Relaxed point defects in USi2Ni10 (P4/nmm)

Each is one defect in a periodic cell, named by the atoms that it adds and removes. Nearby atoms may have rearranged, and its site needn't be the most stable one. Unless it was free, the lattice is the bulk crystal's, which may come from another functional.

One interstitial C atom (CNi20Si4U2), relaxed in r2SCAN with the lattice free:
27
Lattice="0.0746 -0.0746 4.7121 8.191 -0.1286 4.8413 0.0206 8.0418 4.5828" pbc="T T T"
Ni 2.019 0.189 3.52
Ni 0.204 1.97 3.56
Ni 3.852 1.917 3.669
Ni 2.052 3.72 3.688
Si 4.165 -0.071 4.775
Si 4.139 3.887 4.778
Ni 1.995 7.295 5.541
Ni 4.923 1.85 6.011
U 2.061 1.962 6.03
Ni 2.105 4.846 5.96
Ni 7.353 1.859 6.051
Ni 0.091 3.95 7.001
C 2.584 6.443 7.001
Ni 4.04 7.899 7.001
Ni 4.127 3.865 7.125
Ni 0.987 5.964 8.043
U 6.22 5.867 8.102
Ni 6.17 3.042 8.21
Ni 6.161 0.612 8.25
Ni 3.435 5.854 8.462
Si 8.198 -0.172 9.483
Si 8.213 3.828 9.487
Ni 7.977 5.858 10.444
Ni 6.174 7.657 10.463
Ni 6.227 4.009 10.572
Ni 4.446 5.824 10.612
Ni 8.197 7.857 11.719
